Relaxed structures: P4/nmm Ta2Se(001) on Fm-3m Cu(111)

7 cells of Ta2Se(001) on 15 of Cu(111), with [120] along [01-1]; the film is strained by +4.1% and +0.2% in the plane and −1.0% along its normal. The learned potential PET-MAD placed the film on the substrate, for up to three pairs of terminations. DFT then relaxed up to 6 Å on each side of the interface, with the rest of the substrate held and the rest of the film rigid, and the same atoms of each slab alone.

The interface (90 Cu, 28 Se and 56 Ta atoms), relaxed in r2SCAN+rVV10:
174
Lattice="-3.7859 -6.5574 0 8.8338 -6.5574 0 0 0 43.2" pbc="T T F"
Cu 2.525 -10.205 6.907
Cu 5.048 -10.205 6.907
Cu -1.261 -8.019 6.907
Cu 1.262 -8.019 6.907
Cu 3.787 -8.019 6.907
Cu 6.31 -8.019 6.907
Cu -2.523 -5.834 6.907
Cu 0.001 -5.834 6.907
Cu 2.525 -5.834 6.907
Cu 5.048 -5.834 6.907
Cu 7.572 -5.834 6.907
Cu -1.261 -3.648 6.907
Cu 1.262 -3.648 6.907
Cu 3.787 -3.648 6.907
Cu 0.001 -1.462 6.907
Cu 5.048 -11.663 8.934
Cu 1.262 -9.477 8.934
Cu 3.786 -9.477 8.934
Cu 6.31 -9.477 8.934
Cu -2.524 -7.291 8.934
Cu 0 -7.291 8.934
Cu 2.524 -7.291 8.934
Cu 5.048 -7.291 8.934
Cu 7.572 -7.291 8.934
Cu -1.262 -5.106 8.934
Cu 1.262 -5.106 8.934
Cu 3.786 -5.106 8.934
Cu 6.31 -5.106 8.934
Cu 0 -2.92 8.934
Cu 2.524 -2.92 8.934
Cu 3.791 -10.927 10.967
Cu 0.005 -8.741 10.967
Cu 2.529 -8.741 10.967
Cu 5.053 -8.741 10.967
Cu -3.781 -6.555 10.967
Cu -1.257 -6.555 10.967
Cu 1.267 -6.555 10.967
Cu 3.791 -6.555 10.967
Cu 6.315 -6.555 10.967
Cu -2.519 -4.369 10.967
Cu 0.005 -4.369 10.967
Cu 2.529 -4.369 10.967
Cu 5.053 -4.369 10.967
Cu -1.257 -2.184 10.967
Cu 1.267 -2.184 10.967
Cu 2.538 -10.201 13.014
Cu 5.061 -10.207 13.009
Cu -1.247 -8.016 13.011
Cu 1.278 -8.014 13.015
Cu 3.795 -8.018 13.008
Cu 6.323 -8.017 13.006
Cu -2.51 -5.833 13.013
Cu 0.019 -5.83 13.018
Cu 2.537 -5.828 13.019
Cu 5.062 -5.83 13.008
Cu 7.585 -5.831 13.013
Cu -1.245 -3.645 13.011
Cu 1.279 -3.647 13.02
Cu 3.802 -3.646 13.01
Cu 0.015 -1.464 13.014
Cu 6.305 -9.464 15.046
Cu 5.043 -7.272 15.041
Cu 7.558 -7.28 15.047
Cu 5.041 -11.65 15.056
Cu 1.261 -9.456 15.058
Cu 3.779 -9.46 15.05
Cu -2.528 -7.277 15.057
Cu -0.005 -7.274 15.06
Cu 2.513 -7.267 15.063
Cu -1.27 -5.09 15.056
Cu 1.257 -5.086 15.079
Cu 3.784 -5.081 15.057
Cu 6.299 -5.083 15.058
Cu -0.005 -2.913 15.064
Cu 2.523 -2.9 15.059
Cu 3.79 -10.918 17.089
Cu 6.278 -10.922 17.088
Cu 0.001 -8.746 17.09
Cu 2.534 -8.704 17.085
Cu 5.042 -8.725 17.051
Cu -1.295 -6.572 17.088
Cu 8.809 -6.552 17.061
Cu 1.24 -6.523 17.113
Cu 3.781 -6.548 17.067
Cu 6.285 -6.539 17.074
Cu -0.015 -4.376 17.117
Cu 2.518 -4.356 17.105
Cu 5.038 -4.341 17.104
Cu -1.269 -2.197 17.08
Cu 1.246 -2.164 17.083
Se 2.569 -10.585 19.397
Se 0.584 -7.777 19.417
Se -1.429 -4.978 19.396
Se 1.478 -3.086 19.439
Se 5.453 -8.708 19.474
Se 8.296 -6.857 19.458
Se 3.462 -5.915 19.459
Ta 4.987 -11.061 20.618
Ta 3.001 -8.257 20.624
Ta -1.858 -7.305 20.617
Ta 5.891 -6.365 20.629
Ta 1.013 -5.431 20.593
Ta 3.92 -3.564 20.604
Ta -0.957 -2.639 20.619
Ta 2.555 -10.588 22.247
Ta 0.572 -7.779 22.245
Ta -1.408 -4.975 22.244
Ta 5.442 -8.721 22.264
Ta 8.325 -6.844 22.259
Ta 3.453 -5.903 22.258
Ta 1.476 -3.099 22.252
Ta 4.989 -11.06 23.745
Ta 3.006 -8.249 23.745
Ta -1.861 -7.313 23.745
Ta 5.891 -6.376 23.745
Ta 1.023 -5.439 23.745
Ta 3.908 -3.566 23.745
Ta -0.96 -2.629 23.745
Ta 2.555 -10.59 25.35
Ta 5.44 -8.716 25.35
Ta 0.572 -7.78 25.35
Ta 8.324 -6.843 25.35
Ta 3.457 -5.906 25.35
Ta -1.411 -4.969 25.35
Ta 1.474 -3.096 25.35
Se 4.987 -11.062 26.537
Se 3.004 -8.251 26.537
Se -1.863 -7.314 26.537
Se 5.889 -6.378 26.537
Se 1.021 -5.441 26.537
Se 3.906 -3.567 26.537
Se -0.962 -2.631 26.537
Se 2.555 -10.592 29.326
Se 5.439 -8.719 29.326
Se 0.572 -7.782 29.326
Se 8.324 -6.845 29.326
Se 3.456 -5.908 29.326
Se -1.411 -4.972 29.326
Se 1.473 -3.098 29.326
Ta 4.99 -11.059 30.513
Ta 3.007 -8.249 30.513
Ta -1.86 -7.312 30.513
Ta 5.892 -6.375 30.513
Ta 1.024 -5.438 30.513
Ta 3.909 -3.565 30.513
Ta -0.959 -2.628 30.513
Ta 2.556 -10.591 32.117
Ta 5.441 -8.718 32.117
Ta 0.573 -7.781 32.117
Ta 8.325 -6.844 32.117
Ta 3.458 -5.908 32.117
Ta -1.41 -4.971 32.117
Ta 1.474 -3.097 32.117
Ta 4.99 -11.059 33.616
Ta 3.007 -8.249 33.616
Ta -1.861 -7.312 33.616
Ta 5.891 -6.376 33.616
Ta 1.024 -5.439 33.616
Ta 3.908 -3.565 33.616
Ta -0.959 -2.628 33.616
Ta 2.552 -10.591 35.197
Ta 5.436 -8.718 35.197
Ta 0.569 -7.781 35.197
Ta 8.321 -6.844 35.197
Ta 3.453 -5.907 35.197
Ta -1.414 -4.971 35.197
Ta 1.47 -3.097 35.197
Se 4.984 -11.059 36.374
Se 3.001 -8.249 36.374
Se -1.866 -7.312 36.374
Se 5.886 -6.375 36.374
Se 1.018 -5.439 36.374
Se 3.903 -3.565 36.374
Se -0.965 -2.628 36.374

The strained slab of P4/nmm Ta2Se(001) alone (28 Se and 56 Ta atoms), relaxed in r2SCAN+rVV10:
84
Lattice="-3.7859 -6.5574 0 8.8338 -6.5574 0 0 0 30.24" pbc="T T F"
Se 2.558 -10.592 6.655
Se 5.443 -8.718 6.655
Se 0.575 -7.781 6.655
Se 8.327 -6.845 6.655
Se 3.46 -5.908 6.655
Se -1.408 -4.971 6.655
Se 1.476 -3.098 6.655
Ta 4.992 -11.059 7.848
Ta 3.009 -8.249 7.848
Ta -1.858 -7.312 7.848
Ta 5.894 -6.375 7.848
Ta 1.026 -5.439 7.848
Ta 3.911 -3.565 7.848
Ta -0.957 -2.628 7.848
Ta 2.558 -10.592 9.444
Ta 5.443 -8.719 9.444
Ta 0.575 -7.782 9.444
Ta 8.327 -6.845 9.444
Ta 3.46 -5.908 9.444
Ta -1.408 -4.971 9.444
Ta 1.477 -3.098 9.444
Ta 4.992 -11.061 10.935
Ta 3.009 -8.25 10.935
Ta -1.859 -7.314 10.935
Ta 5.893 -6.377 10.935
Ta 1.026 -5.44 10.935
Ta 3.91 -3.567 10.935
Ta -0.957 -2.63 10.935
Ta 2.558 -10.591 12.539
Ta 5.442 -8.717 12.539
Ta 0.575 -7.781 12.539
Ta 8.327 -6.844 12.539
Ta 3.459 -5.907 12.539
Ta -1.408 -4.97 12.539
Ta 1.476 -3.097 12.539
Se 4.99 -11.062 13.726
Se 3.007 -8.252 13.726
Se -1.861 -7.315 13.726
Se 5.891 -6.379 13.726
Se 1.024 -5.442 13.726
Se 3.908 -3.568 13.726
Se -0.959 -2.632 13.726
Se 2.557 -10.593 16.515
Se 5.442 -8.72 16.515
Se 0.574 -7.783 16.515
Se 8.326 -6.846 16.515
Se 3.459 -5.909 16.515
Se -1.409 -4.973 16.515
Se 1.476 -3.099 16.515
Ta 4.993 -11.06 17.702
Ta 3.01 -8.25 17.702
Ta -1.858 -7.313 17.702
Ta 5.894 -6.376 17.702
Ta 1.026 -5.439 17.702
Ta 3.911 -3.566 17.702
Ta -0.957 -2.629 17.702
Ta 2.559 -10.592 19.306
Ta 5.443 -8.719 19.306
Ta 0.576 -7.782 19.306
Ta 8.328 -6.845 19.306
Ta 3.46 -5.909 19.306
Ta -1.407 -4.972 19.306
Ta 1.477 -3.098 19.306
Ta 4.992 -11.06 20.805
Ta 3.009 -8.25 20.805
Ta -1.858 -7.313 20.805
Ta 5.894 -6.377 20.805
Ta 1.026 -5.44 20.805
Ta 3.911 -3.566 20.805
Ta -0.957 -2.629 20.805
Ta 2.554 -10.592 22.387
Ta 5.439 -8.719 22.387
Ta 0.571 -7.782 22.387
Ta 8.323 -6.845 22.387
Ta 3.456 -5.908 22.387
Ta -1.412 -4.971 22.387
Ta 1.473 -3.098 22.387
Se 4.987 -11.06 23.564
Se 3.004 -8.25 23.564
Se -1.864 -7.313 23.564
Se 5.888 -6.376 23.564
Se 1.021 -5.44 23.564
Se 3.905 -3.566 23.564
Se -0.962 -2.629 23.564
